Relaxed structures from a DFT study of the reaction Al (adatom) + Si (top layer) → Al (top layer) + Si (adatom) (incorporation of an adatom) on clean Si(001)-2×1, strained by +3.0% in its plane

They can include metastable forms and reference structures, such as a clean host or a free molecule. Learned potentials proposed many of the starting structures, and made any amorphous part.

A slab (AlH32Si112, net moment 1 μB), relaxed in r2SCAN+rVV10 with the first 64 atoms held:
145
Lattice="15.836 0 0 0 15.836 0 0 0 25" pbc="T T F"
H 1.98 0.826 6
H 5.939 0.826 6
H 9.898 0.826 6
H 13.857 0.826 6
H 1.98 3.134 6
H 5.939 3.134 6
H 9.898 3.134 6
H 13.857 3.134 6
H 1.98 4.785 6
H 5.939 4.785 6
H 9.898 4.785 6
H 13.857 4.785 6
H 1.98 7.093 6
H 5.939 7.093 6
H 9.898 7.093 6
H 13.857 7.093 6
H 1.98 8.743 6
H 5.939 8.743 6
H 9.898 8.743 6
H 13.857 8.743 6
H 1.98 11.052 6
H 5.939 11.052 6
H 9.898 11.052 6
H 13.857 11.052 6
H 1.98 12.703 6
H 5.939 12.703 6
H 9.898 12.703 6
H 13.857 12.703 6
H 1.98 15.011 6
H 5.939 15.011 6
H 9.898 15.011 6
H 13.857 15.011 6
Si 1.98 1.98 6.942
Si 5.939 1.98 6.942
Si 9.898 1.98 6.942
Si 13.857 1.98 6.942
Si 1.98 5.939 6.942
Si 5.939 5.939 6.942
Si 9.898 5.939 6.942
Si 13.857 5.939 6.942
Si 1.98 9.898 6.942
Si 5.939 9.898 6.942
Si 9.898 9.898 6.942
Si 13.857 9.898 6.942
Si 1.98 13.857 6.942
Si 5.939 13.857 6.942
Si 9.898 13.857 6.942
Si 13.857 13.857 6.942
Si 0 1.98 8.273
Si 3.959 1.98 8.273
Si 7.918 1.98 8.273
Si 11.877 1.98 8.273
Si 0 5.939 8.273
Si 3.959 5.939 8.273
Si 7.918 5.939 8.273
Si 11.877 5.939 8.273
Si 0 9.898 8.273
Si 3.959 9.898 8.273
Si 7.918 9.898 8.273
Si 11.877 9.898 8.273
Si 0 13.857 8.273
Si 3.959 13.857 8.273
Si 7.918 13.857 8.273
Si 11.877 13.857 8.273
Si 3.976 -0.001 9.605
Si 7.888 0.008 9.618
Si 11.892 0.004 9.61
Si 15.774 0.002 9.601
Si 15.83 3.948 9.583
Si 3.99 3.951 9.585
Si 7.888 3.954 9.595
Si 11.91 3.959 9.598
Si 3.98 7.921 9.597
Si 7.872 7.92 9.606
Si 11.893 7.92 9.602
Si 15.817 7.93 9.576
Si 3.999 11.882 9.59
Si 7.917 11.868 9.618
Si 11.919 11.871 9.61
Si 15.813 11.878 9.606
Si 1.947 -0.001 10.823
Si 1.996 3.947 10.835
Si 9.896 3.955 10.84
Si 1.969 7.923 10.834
Si 1.999 11.893 10.833
Si 9.896 0.02 10.878
Si 9.876 7.913 10.855
Si 9.933 11.827 10.888
Si 5.923 0 11.032
Si 13.827 0.007 11.044
Si 5.929 3.934 10.992
Si 13.889 3.929 10.977
Si 5.916 7.923 11.026
Si 13.875 7.954 10.968
Si 5.947 11.894 11.002
Si 13.869 11.883 11.036
Si 1.969 1.97 12.111
Si 1.978 5.941 12.109
Si 9.805 5.924 12.114
Si 1.998 9.903 12.11
Si 9.93 13.846 12.132
Si 1.976 13.866 12.116
Si 9.911 2.015 12.181
Si 13.909 5.944 12.244
Si 9.939 9.842 12.221
Si 5.868 5.901 12.347
Si 5.922 1.978 12.411
Si 13.862 1.996 12.43
Si 5.911 9.935 12.379
Si 13.844 9.897 12.41
Si 5.936 13.856 12.41
Si 13.861 13.86 12.426
Si 11.832 5.972 13.352
Si 0.122 1.858 13.633
Si 8.02 1.935 13.629
Si 3.825 2.058 13.617
Si 3.819 5.824 13.597
Si 7.9 5.842 13.579
Si 0.081 5.952 13.567
Si 0.11 9.891 13.575
Si 3.837 10.012 13.611
Si 7.951 9.952 13.646
Si 3.838 13.778 13.623
Si 11.772 13.755 13.646
Si 8.045 13.932 13.612
Si 0.123 13.979 13.638
Si 11.786 2.118 13.696
Si 11.806 9.846 13.734
Si 1.01 3.916 14.299
Si 1.035 11.931 14.312
Si 8.995 11.911 14.308
Si 2.934 15.834 14.322
Si 10.936 0.015 14.377
Si 3.142 7.916 14.41
Al 8.872 7.865 14.449
Si 0.856 7.916 14.612
Si 8.678 3.939 14.653
Si 8.693 0.011 14.824
Si 11.05 4.149 14.801
Si 11.273 7.762 14.877
Si 0.706 0.001 15.034
Si 3.23 3.947 14.954
Si 11.203 11.837 14.968
Si 3.255 11.894 14.973
Si 12.453 5.839 15.695

A slab (AlH32Si112, net moment 1 μB), relaxed in r2SCAN+rVV10 with the first 64 atoms held:
145
Lattice="15.836 0 0 0 15.836 0 0 0 25" pbc="T T F"
H 1.98 0.826 6
H 5.939 0.826 6
H 9.898 0.826 6
H 13.857 0.826 6
H 1.98 3.134 6
H 5.939 3.134 6
H 9.898 3.134 6
H 13.857 3.134 6
H 1.98 4.785 6
H 5.939 4.785 6
H 9.898 4.785 6
H 13.857 4.785 6
H 1.98 7.093 6
H 5.939 7.093 6
H 9.898 7.093 6
H 13.857 7.093 6
H 1.98 8.743 6
H 5.939 8.743 6
H 9.898 8.743 6
H 13.857 8.743 6
H 1.98 11.052 6
H 5.939 11.052 6
H 9.898 11.052 6
H 13.857 11.052 6
H 1.98 12.703 6
H 5.939 12.703 6
H 9.898 12.703 6
H 13.857 12.703 6
H 1.98 15.011 6
H 5.939 15.011 6
H 9.898 15.011 6
H 13.857 15.011 6
Si 1.98 1.98 6.942
Si 5.939 1.98 6.942
Si 9.898 1.98 6.942
Si 13.857 1.98 6.942
Si 1.98 5.939 6.942
Si 5.939 5.939 6.942
Si 9.898 5.939 6.942
Si 13.857 5.939 6.942
Si 1.98 9.898 6.942
Si 5.939 9.898 6.942
Si 9.898 9.898 6.942
Si 13.857 9.898 6.942
Si 1.98 13.857 6.942
Si 5.939 13.857 6.942
Si 9.898 13.857 6.942
Si 13.857 13.857 6.942
Si 0 1.98 8.273
Si 3.959 1.98 8.273
Si 7.918 1.98 8.273
Si 11.877 1.98 8.273
Si 0 5.939 8.273
Si 3.959 5.939 8.273
Si 7.918 5.939 8.273
Si 11.877 5.939 8.273
Si 0 9.898 8.273
Si 3.959 9.898 8.273
Si 7.918 9.898 8.273
Si 11.877 9.898 8.273
Si 0 13.857 8.273
Si 3.959 13.857 8.273
Si 7.918 13.857 8.273
Si 11.877 13.857 8.273
Si 3.972 0.006 9.61
Si 7.852 0.002 9.6
Si 11.896 -0.001 9.601
Si 15.809 0.01 9.617
Si 7.919 3.95 9.588
Si 3.988 3.954 9.589
Si 11.915 3.96 9.595
Si 15.812 3.954 9.591
Si 3.981 7.918 9.596
Si 7.897 7.93 9.586
Si 11.891 7.921 9.604
Si 15.788 7.918 9.595
Si 3.995 11.878 9.6
Si 7.893 11.872 9.618
Si 11.917 11.874 9.601
Si 15.833 11.872 9.609
Si 1.981 3.962 10.836
Si 1.96 7.913 10.828
Si 9.864 15.833 10.812
Si 1.979 0.031 10.882
Si 9.921 3.973 10.855
Si 9.88 7.92 10.859
Si 2.01 11.848 10.872
Si 9.917 11.86 10.858
Si 5.904 0.007 11.047
Si 13.843 0.001 11.027
Si 5.962 3.915 10.957
Si 13.866 3.946 10.999
Si 5.954 7.948 10.977
Si 13.838 7.922 11.013
Si 5.929 11.882 11.032
Si 13.878 11.886 11.007
Si 9.891 1.969 12.106
Si 1.915 5.94 12.095
Si 2.005 13.856 12.13
Si 9.895 13.864 12.112
Si 1.997 2.027 12.181
Si 5.983 5.914 12.222
Si 9.898 5.954 12.171
Si 2.013 9.851 12.16
Si 9.91 9.881 12.178
Si 5.938 1.997 12.433
Si 13.842 1.981 12.402
Si 13.815 5.92 12.355
Si 5.89 9.904 12.41
Si 13.845 9.916 12.378
Si 5.936 13.859 12.429
Si 13.856 13.855 12.402
Si 3.921 5.941 13.355
Si 8.042 1.845 13.63
Si 0.095 1.97 13.62
Si 11.751 2.066 13.614
Si 0.041 5.937 13.559
Si 7.929 5.872 13.616
Si 11.783 5.884 13.625
Si 0.086 9.847 13.591
Si 7.95 9.966 13.634
Si 11.796 9.951 13.637
Si 3.842 13.767 13.645
Si 11.762 13.773 13.618
Si 0.123 13.909 13.602
Si 8.041 13.994 13.636
Si 3.861 2.132 13.709
Si 3.826 9.84 13.709
Si 10.87 0.001 14.331
Si 8.952 3.891 14.275
Si 1.032 11.86 14.333
Si 8.963 11.953 14.29
Si 3.029 0.027 14.401
Al 8.906 7.911 14.492
Si 0.731 3.986 14.653
Si 0.762 7.873 14.681
Si 11.326 7.914 14.737
Si 0.778 0.019 14.774
Si 3.099 4.162 14.802
Si 3.139 7.756 14.773
Si 11.171 3.966 14.94
Si 3.242 11.832 14.915
Si 11.185 11.875 14.947
Si 8.638 0.003 15.025
Si 4.355 5.949 15.732

A slab (AlH32Si112, net moment 1 μB), relaxed in r2SCAN+rVV10 with the first 64 atoms held:
145
Lattice="15.836 0 0 0 15.836 0 0 0 25" pbc="T T F"
H 1.98 0.826 6
H 5.939 0.826 6
H 9.898 0.826 6
H 13.857 0.826 6
H 1.98 3.134 6
H 5.939 3.134 6
H 9.898 3.134 6
H 13.857 3.134 6
H 1.98 4.785 6
H 5.939 4.785 6
H 9.898 4.785 6
H 13.857 4.785 6
H 1.98 7.093 6
H 5.939 7.093 6
H 9.898 7.093 6
H 13.857 7.093 6
H 1.98 8.743 6
H 5.939 8.743 6
H 9.898 8.743 6
H 13.857 8.743 6
H 1.98 11.052 6
H 5.939 11.052 6
H 9.898 11.052 6
H 13.857 11.052 6
H 1.98 12.703 6
H 5.939 12.703 6
H 9.898 12.703 6
H 13.857 12.703 6
H 1.98 15.011 6
H 5.939 15.011 6
H 9.898 15.011 6
H 13.857 15.011 6
Si 1.98 1.98 6.942
Si 5.939 1.98 6.942
Si 9.898 1.98 6.942
Si 13.857 1.98 6.942
Si 1.98 5.939 6.942
Si 5.939 5.939 6.942
Si 9.898 5.939 6.942
Si 13.857 5.939 6.942
Si 1.98 9.898 6.942
Si 5.939 9.898 6.942
Si 9.898 9.898 6.942
Si 13.857 9.898 6.942
Si 1.98 13.857 6.942
Si 5.939 13.857 6.942
Si 9.898 13.857 6.942
Si 13.857 13.857 6.942
Si 0 1.98 8.273
Si 3.959 1.98 8.273
Si 7.918 1.98 8.273
Si 11.877 1.98 8.273
Si 0 5.939 8.273
Si 3.959 5.939 8.273
Si 7.918 5.939 8.273
Si 11.877 5.939 8.273
Si 0 9.898 8.273
Si 3.959 9.898 8.273
Si 7.918 9.898 8.273
Si 11.877 9.898 8.273
Si 0 13.857 8.273
Si 3.959 13.857 8.273
Si 7.918 13.857 8.273
Si 11.877 13.857 8.273
Si 7.864 0.001 9.589
Si 3.982 3.961 9.609
Si 7.904 3.96 9.61
Si 11.931 3.966 9.613
Si 15.823 3.961 9.604
Si 3.989 7.916 9.599
Si 7.886 7.914 9.598
Si 11.882 7.908 9.592
Si 15.8 7.919 9.594
Si 4 11.884 9.588
Si 7.908 11.878 9.601
Si 11.905 11.885 9.583
Si 15.82 11.88 9.588
Si 3.96 15.828 9.616
Si 11.907 15.832 9.609
Si 15.793 15.83 9.608
Si 9.87 0.001 10.811
Si 1.977 7.922 10.834
Si 1.999 11.875 10.828
Si 1.979 3.984 10.877
Si 9.925 3.975 10.858
Si 9.88 7.916 10.858
Si 9.921 11.864 10.853
Si 1.945 15.802 10.876
Si 5.92 0.002 11.019
Si 5.942 3.94 11.01
Si 13.896 3.96 11.036
Si 5.944 7.91 11.013
Si 13.83 7.895 10.98
Si 5.953 11.901 10.993
Si 13.857 11.914 10.964
Si 13.854 15.822 11.048
Si 1.96 1.975 12.128
Si 9.9 1.971 12.111
Si 2.045 9.9 12.092
Si 9.904 13.866 12.109
Si 1.965 5.982 12.171
Si 9.921 5.955 12.178
Si 9.93 9.883 12.168
Si 13.802 9.918 12.243
Si 1.946 13.807 12.17
Si 5.968 9.925 12.337
Si 5.946 1.97 12.414
Si 13.867 1.973 12.418
Si 5.926 5.91 12.376
Si 13.88 5.946 12.412
Si 13.879 13.833 12.436
Si 5.969 13.866 12.399
Si 0.039 9.918 13.352
Si 8.047 1.842 13.634
Si 0.12 1.887 13.641
Si 3.836 2.037 13.608
Si 11.767 2.059 13.616
Si 3.854 5.909 13.614
Si 7.965 5.872 13.64
Si 11.813 5.892 13.636
Si 3.915 9.906 13.558
Si 7.981 9.969 13.623
Si 11.83 9.953 13.612
Si 3.877 13.802 13.604
Si 11.77 13.77 13.614
Si 8.056 13.994 13.634
Si 0.106 6.089 13.697
Si 0.126 13.786 13.718
Si 8.973 3.882 14.29
Si 8.99 11.955 14.283
Si 2.937 15.82 14.339
Si 10.881 15.832 14.34
Si 0.957 3.985 14.373
Al 8.953 7.922 14.49
Si 3.237 7.94 14.634
Si 11.373 7.931 14.739
Si 3.198 11.831 14.698
Si 3.197 3.972 14.814
Si 0.867 8.122 14.786
Si 0.821 11.711 14.787
Si 11.194 3.962 14.941
Si 11.213 11.866 14.937
Si 0.724 15.787 14.904
Si 8.647 0 15.027
Si 15.436 9.893 15.731

A slab (AlH32Si112, net moment 1 μB), relaxed in r2SCAN+rVV10 with the first 64 atoms held:
145
Lattice="15.836 0 0 0 15.836 0 0 0 25" pbc="T T F"
H 1.98 0.826 6
H 5.939 0.826 6
H 9.898 0.826 6
H 13.857 0.826 6
H 1.98 3.134 6
H 5.939 3.134 6
H 9.898 3.134 6
H 13.857 3.134 6
H 1.98 4.785 6
H 5.939 4.785 6
H 9.898 4.785 6
H 13.857 4.785 6
H 1.98 7.093 6
H 5.939 7.093 6
H 9.898 7.093 6
H 13.857 7.093 6
H 1.98 8.743 6
H 5.939 8.743 6
H 9.898 8.743 6
H 13.857 8.743 6
H 1.98 11.052 6
H 5.939 11.052 6
H 9.898 11.052 6
H 13.857 11.052 6
H 1.98 12.703 6
H 5.939 12.703 6
H 9.898 12.703 6
H 13.857 12.703 6
H 1.98 15.011 6
H 5.939 15.011 6
H 9.898 15.011 6
H 13.857 15.011 6
Si 1.98 1.98 6.942
Si 5.939 1.98 6.942
Si 9.898 1.98 6.942
Si 13.857 1.98 6.942
Si 1.98 5.939 6.942
Si 5.939 5.939 6.942
Si 9.898 5.939 6.942
Si 13.857 5.939 6.942
Si 1.98 9.898 6.942
Si 5.939 9.898 6.942
Si 9.898 9.898 6.942
Si 13.857 9.898 6.942
Si 1.98 13.857 6.942
Si 5.939 13.857 6.942
Si 9.898 13.857 6.942
Si 13.857 13.857 6.942
Si 0 1.98 8.273
Si 3.959 1.98 8.273
Si 7.918 1.98 8.273
Si 11.877 1.98 8.273
Si 0 5.939 8.273
Si 3.959 5.939 8.273
Si 7.918 5.939 8.273
Si 11.877 5.939 8.273
Si 0 9.898 8.273
Si 3.959 9.898 8.273
Si 7.918 9.898 8.273
Si 11.877 9.898 8.273
Si 0 13.857 8.273
Si 3.959 13.857 8.273
Si 7.918 13.857 8.273
Si 11.877 13.857 8.273
Si 7.897 0.001 9.589
Si 11.924 -0.001 9.6
Si 3.96 3.967 9.578
Si 7.886 3.965 9.602
Si 11.902 3.966 9.601
Si 15.801 3.959 9.584
Si 4.022 7.914 9.602
Si 7.9 7.913 9.612
Si 11.902 7.91 9.628
Si 15.818 7.919 9.601
Si 3.985 11.883 9.606
Si 7.891 11.876 9.619
Si 11.883 11.879 9.619
Si 15.797 11.878 9.592
Si 3.975 15.824 9.574
Si 15.817 15.833 9.595
Si 9.911 0.011 10.828
Si 1.959 3.969 10.833
Si 2.011 7.918 10.819
Si 1.963 11.869 10.835
Si 1.99 15.834 10.835
Si 9.896 3.984 10.857
Si 9.887 7.894 10.895
Si 9.88 11.883 10.907
Si 5.898 3.986 10.965
Si 13.863 3.965 10.994
Si 5.969 7.904 11.046
Si 13.877 7.918 11.029
Si 5.933 11.887 11.033
Si 13.852 11.875 11.008
Si 5.919 15.808 10.957
Si 13.883 15.831 11.02
Si 1.977 1.979 12.111
Si 9.963 1.99 12.097
Si 1.993 5.948 12.106
Si 1.988 9.89 12.108
Si 1.968 13.856 12.117
Si 5.882 1.973 12.235
Si 9.868 5.918 12.227
Si 9.877 9.878 12.193
Si 9.886 13.905 12.172
Si 13.91 1.993 12.364
Si 5.937 5.898 12.426
Si 13.896 5.925 12.387
Si 5.919 9.908 12.404
Si 13.878 9.908 12.397
Si 13.877 13.844 12.394
Si 5.961 13.883 12.412
Si 7.952 1.933 13.36
Si 3.878 1.967 13.566
Si 11.84 1.988 13.558
Si 0.134 2.085 13.605
Si 0.141 5.854 13.613
Si 11.832 5.955 13.622
Si 3.841 6.055 13.622
Si 3.835 9.779 13.624
Si 11.803 9.865 13.627
Si 0.132 9.975 13.612
Si 0.121 13.754 13.615
Si 3.859 13.877 13.586
Si 11.794 13.872 13.605
Si 7.966 5.734 13.749
Si 7.96 9.939 13.667
Si 8.034 14.007 13.699
Si 2.948 4.002 14.297
Si 1.03 7.916 14.314
Si 2.942 11.833 14.311
Si 0.827 0.003 14.425
Si 8.812 11.943 14.526
Si 3.116 0.011 14.637
Al 8.846 7.851 14.571
Si 11.168 0.036 14.689
Si 11.155 3.942 14.66
Si 11.097 11.88 14.653
Si 8.793 0.18 14.795
Si 8.785 3.726 14.773
Si 11.294 7.903 14.832
Si 0.73 3.967 14.953
Si 3.259 7.916 15.017
Si 0.72 11.862 14.951
Si 7.541 1.966 15.737

A slab (AlH32Si112, net moment 1 μB), relaxed in r2SCAN+rVV10 with the first 64 atoms held:
145
Lattice="15.836 0 0 0 15.836 0 0 0 25" pbc="T T F"
H 1.98 0.826 6
H 5.939 0.826 6
H 9.898 0.826 6
H 13.857 0.826 6
H 1.98 3.134 6
H 5.939 3.134 6
H 9.898 3.134 6
H 13.857 3.134 6
H 1.98 4.785 6
H 5.939 4.785 6
H 9.898 4.785 6
H 13.857 4.785 6
H 1.98 7.093 6
H 5.939 7.093 6
H 9.898 7.093 6
H 13.857 7.093 6
H 1.98 8.743 6
H 5.939 8.743 6
H 9.898 8.743 6
H 13.857 8.743 6
H 1.98 11.052 6
H 5.939 11.052 6
H 9.898 11.052 6
H 13.857 11.052 6
H 1.98 12.703 6
H 5.939 12.703 6
H 9.898 12.703 6
H 13.857 12.703 6
H 1.98 15.011 6
H 5.939 15.011 6
H 9.898 15.011 6
H 13.857 15.011 6
Si 1.98 1.98 6.942
Si 5.939 1.98 6.942
Si 9.898 1.98 6.942
Si 13.857 1.98 6.942
Si 1.98 5.939 6.942
Si 5.939 5.939 6.942
Si 9.898 5.939 6.942
Si 13.857 5.939 6.942
Si 1.98 9.898 6.942
Si 5.939 9.898 6.942
Si 9.898 9.898 6.942
Si 13.857 9.898 6.942
Si 1.98 13.857 6.942
Si 5.939 13.857 6.942
Si 9.898 13.857 6.942
Si 13.857 13.857 6.942
Si 0 1.98 8.273
Si 3.959 1.98 8.273
Si 7.918 1.98 8.273
Si 11.877 1.98 8.273
Si 0 5.939 8.273
Si 3.959 5.939 8.273
Si 7.918 5.939 8.273
Si 11.877 5.939 8.273
Si 0 9.898 8.273
Si 3.959 9.898 8.273
Si 7.918 9.898 8.273
Si 11.877 9.898 8.273
Si 0 13.857 8.273
Si 3.959 13.857 8.273
Si 7.918 13.857 8.273
Si 11.877 13.857 8.273
Si 3.991 0.004 9.584
Si 7.888 0.001 9.593
Si 15.831 0.012 9.58
Si 3.976 3.958 9.603
Si 7.898 3.952 9.628
Si 11.887 3.956 9.617
Si 15.772 3.955 9.6
Si 4 7.917 9.595
Si 7.913 7.924 9.618
Si 11.91 7.925 9.621
Si 15.808 7.919 9.606
Si 3.973 11.877 9.59
Si 7.875 11.874 9.604
Si 11.906 11.876 9.59
Si 15.819 11.867 9.574
Si 11.91 15.834 9.596
Si 1.996 0.015 10.833
Si 1.945 3.961 10.821
Si 1.996 7.905 10.833
Si 1.968 11.873 10.836
Si 9.893 11.853 10.834
Si 9.894 15.833 10.838
Si 9.903 3.946 10.909
Si 9.913 7.932 10.906
Si 5.931 0.018 10.993
Si 13.892 0.034 10.975
Si 5.922 3.96 11.026
Si 13.827 3.957 11.043
Si 5.951 7.908 11.011
Si 13.867 7.916 11.04
Si 13.88 11.842 10.963
Si 5.907 11.874 11.007
Si 1.968 1.991 12.111
Si 1.969 5.93 12.112
Si 1.994 9.893 12.114
Si 9.853 13.837 12.088
Si 1.986 13.858 12.104
Si 9.923 1.937 12.186
Si 9.917 5.931 12.212
Si 9.955 9.939 12.206
Si 13.931 13.854 12.235
Si 5.858 13.877 12.347
Si 5.906 1.976 12.399
Si 13.86 1.964 12.428
Si 5.932 5.936 12.404
Si 13.849 5.936 12.427
Si 5.909 9.894 12.373
Si 13.833 9.913 12.409
Si 11.867 13.852 13.362
Si 7.923 13.941 13.541
Si 3.819 1.898 13.621
Si 7.999 1.959 13.609
Si 0.119 2.103 13.633
Si 0.115 5.821 13.629
Si 3.834 6.018 13.61
Si 3.838 9.789 13.611
Si 0.101 9.907 13.577
Si 7.962 9.91 13.625
Si 0.094 13.846 13.567
Si 3.814 13.974 13.61
Si 11.787 1.856 13.701
Si 7.991 5.942 13.659
Si 11.796 6.118 13.697
Si 11.796 9.851 13.735
Si 8.836 11.939 14.214
Si 1.017 0.05 14.3
Si 2.933 3.962 14.316
Si 1.028 7.868 14.309
Si 11.025 3.986 14.409
Si 3.141 11.879 14.42
Al 9.159 7.933 14.533
Si 8.764 3.942 14.572
Si 0.852 11.879 14.618
Si 11.143 11.992 14.743
Si 8.676 15.824 14.695
Si 11.046 15.642 14.789
Si 3.234 0.016 14.975
Si 0.706 3.964 15.024
Si 3.25 7.901 14.959
Si 11.513 7.971 15.212
Si 12.262 13.843 15.751

A slab (AlH32Si112, net moment 1 μB), relaxed in r2SCAN+rVV10 with the first 64 atoms held:
145
Lattice="15.836 0 0 0 15.836 0 0 0 25" pbc="T T F"
H 1.98 0.826 6
H 5.939 0.826 6
H 9.898 0.826 6
H 13.857 0.826 6
H 1.98 3.134 6
H 5.939 3.134 6
H 9.898 3.134 6
H 13.857 3.134 6
H 1.98 4.785 6
H 5.939 4.785 6
H 9.898 4.785 6
H 13.857 4.785 6
H 1.98 7.093 6
H 5.939 7.093 6
H 9.898 7.093 6
H 13.857 7.093 6
H 1.98 8.743 6
H 5.939 8.743 6
H 9.898 8.743 6
H 13.857 8.743 6
H 1.98 11.052 6
H 5.939 11.052 6
H 9.898 11.052 6
H 13.857 11.052 6
H 1.98 12.703 6
H 5.939 12.703 6
H 9.898 12.703 6
H 13.857 12.703 6
H 1.98 15.011 6
H 5.939 15.011 6
H 9.898 15.011 6
H 13.857 15.011 6
Si 1.98 1.98 6.942
Si 5.939 1.98 6.942
Si 9.898 1.98 6.942
Si 13.857 1.98 6.942
Si 1.98 5.939 6.942
Si 5.939 5.939 6.942
Si 9.898 5.939 6.942
Si 13.857 5.939 6.942
Si 1.98 9.898 6.942
Si 5.939 9.898 6.942
Si 9.898 9.898 6.942
Si 13.857 9.898 6.942
Si 1.98 13.857 6.942
Si 5.939 13.857 6.942
Si 9.898 13.857 6.942
Si 13.857 13.857 6.942
Si 0 1.98 8.273
Si 3.959 1.98 8.273
Si 7.918 1.98 8.273
Si 11.877 1.98 8.273
Si 0 5.939 8.273
Si 3.959 5.939 8.273
Si 7.918 5.939 8.273
Si 11.877 5.939 8.273
Si 0 9.898 8.273
Si 3.959 9.898 8.273
Si 7.918 9.898 8.273
Si 11.877 9.898 8.273
Si 0 13.857 8.273
Si 3.959 13.857 8.273
Si 7.918 13.857 8.273
Si 11.877 13.857 8.273
Si 3.996 0.001 9.595
Si 7.9 0 9.602
Si 15.826 0 9.597
Si 3.971 3.96 9.603
Si 7.883 3.957 9.596
Si 11.892 3.958 9.6
Si 15.8 3.962 9.606
Si 4.003 7.917 9.596
Si 7.91 7.92 9.61
Si 11.913 7.921 9.612
Si 15.814 7.919 9.59
Si 3.976 11.88 9.593
Si 7.878 11.873 9.603
Si 11.895 11.874 9.607
Si 15.784 11.876 9.594
Si 11.926 15.834 9.595
Si 2 0.008 10.845
Si 9.882 3.98 10.846
Si 1.992 7.922 10.819
Si 1.959 11.877 10.817
Si 9.88 11.851 10.849
Si 9.921 15.833 10.837
Si 1.966 3.982 10.865
Si 9.914 7.919 10.882
Si 5.927 3.946 10.999
Si 13.84 3.955 11.01
Si 5.955 7.917 11.013
Si 13.879 7.921 11.012
Si 5.915 11.874 11.014
Si 13.844 11.868 11.029
Si 5.944 15.834 11.012
Si 13.883 15.827 11.01
Si 1.992 1.994 12.135
Si 9.915 1.99 12.108
Si 1.979 5.977 12.141
Si 1.954 9.896 12.086
Si 9.916 13.84 12.109
Si 1.968 13.853 12.109
Si 9.899 5.924 12.179
Si 9.899 9.909 12.187
Si 5.911 1.972 12.393
Si 13.858 1.966 12.379
Si 5.959 5.918 12.359
Si 13.836 5.935 12.371
Si 5.929 9.9 12.394
Si 13.876 9.888 12.412
Si 5.91 13.857 12.388
Si 13.875 13.856 12.399
Si 3.832 1.923 13.636
Si 11.779 1.885 13.599
Si 0.099 2.024 13.602
Si 8.012 1.995 13.576
Si 7.987 5.912 13.638
Si 0.077 5.971 13.58
Si 3.892 5.97 13.567
Si 3.816 9.866 13.586
Si 0.158 9.971 13.608
Si 0.122 13.751 13.627
Si 8.011 13.834 13.578
Si 3.824 13.94 13.615
Si 11.782 13.939 13.6
Si 11.8 6.115 13.65
Si 11.812 9.717 13.661
Si 7.981 9.919 13.651
Si 11.041 3.997 14.299
Si 11.038 11.83 14.306
Si 2.896 11.894 14.331
Si 1.006 15.817 14.322
Si 8.98 15.833 14.297
Al 9.081 7.914 14.538
Si 8.762 3.945 14.616
Si 3.123 3.979 14.553
Si 8.757 11.886 14.627
Si 0.809 4.006 14.69
Si 0.672 7.94 14.747
Si 3.257 7.893 14.789
Si 3.23 0.003 14.923
Si 0.679 11.861 14.988
Si 11.196 15.83 14.951
Si 11.463 7.913 15.187
Si 1.916 6.988 16.427
